Relaxed structures: P-3m1 MgI2(0001) on P63mc CdSe(10-10)

2 cells of MgI2(0001) on 1 of CdSe(10-10), with [11-20] along [1-210]; the film is strained by +4.2% and −2.1% in the plane and −0.3% along its normal. The learned potential PET-MAD placed the film on the substrate, for up to three pairs of terminations. DFT then relaxed up to 6 Å on each side of the interface, with the rest of the substrate held and the rest of the film rigid, and the same atoms of each slab alone.

The interface (12 Cd, 12 I, 6 Mg and 12 Se atoms), relaxed in r2SCAN+rVV10:
42
Lattice="4.3285 0 0 0 7.0487 0 0 0 53.76" pbc="T T F"
Se 2.163 4.154 6.771
Cd 2.167 6.536 7.608
Cd 0 3.524 8.119
Se 0.001 0.805 8.239
Se 4.328 4.354 10.673
Cd 0.001 7.003 10.758
Se 2.164 0.87 11.951
Cd 2.164 3.523 11.951
Se 2.164 4.394 14.45
Cd 2.164 7.047 14.45
Se 0 0.87 15.699
Cd 0 3.523 15.699
Se 0 4.394 18.198
Cd 0 7.047 18.198
Se 2.164 0.87 19.448
Cd 2.164 3.523 19.448
Se 2.164 4.394 21.947
Cd 2.164 7.047 21.947
Se 0 0.856 23.182
Cd 0 3.509 23.172
Cd 4.323 0.012 25.705
Se 4.324 4.342 25.707
Cd 2.16 3.066 26.413
Se 2.159 0.613 27.038
I 2.151 3.547 30.022
I 4.319 7.043 30.116
Mg 4.315 2.352 31.719
Mg 2.154 5.91 31.726
I 2.15 1.221 33.386
I 4.317 4.706 33.365
I 4.314 0.099 36.897
I 2.15 3.623 36.897
Mg 4.314 2.45 38.551
Mg 2.15 5.974 38.551
I 2.15 1.274 40.204
I 4.314 4.798 40.204
I 4.307 0.139 43.723
I 2.143 3.663 43.723
Mg 4.307 2.493 45.37
Mg 2.143 6.017 45.37
I 2.145 1.321 47.01
I 4.309 4.845 47.01

The strained slab of P-3m1 MgI2(0001) alone (12 I and 6 Mg atoms), relaxed in r2SCAN+rVV10:
18
Lattice="4.3285 0 0 0 7.0487 0 0 0 30.24" pbc="T T F"
I 4.312 0.022 6.664
I 2.146 3.547 6.665
Mg 4.31 2.376 8.307
Mg 2.147 5.899 8.308
I 2.145 1.204 9.954
I 4.311 4.727 9.956
I 4.311 0.092 13.464
I 2.147 3.616 13.464
Mg 4.312 2.443 15.118
Mg 2.147 5.967 15.118
I 2.147 1.267 16.771
I 4.311 4.791 16.771
I 4.305 0.132 20.289
I 2.14 3.656 20.289
Mg 4.304 2.486 21.937
Mg 2.14 6.01 21.937
I 2.142 1.314 23.576
I 4.306 4.838 23.576
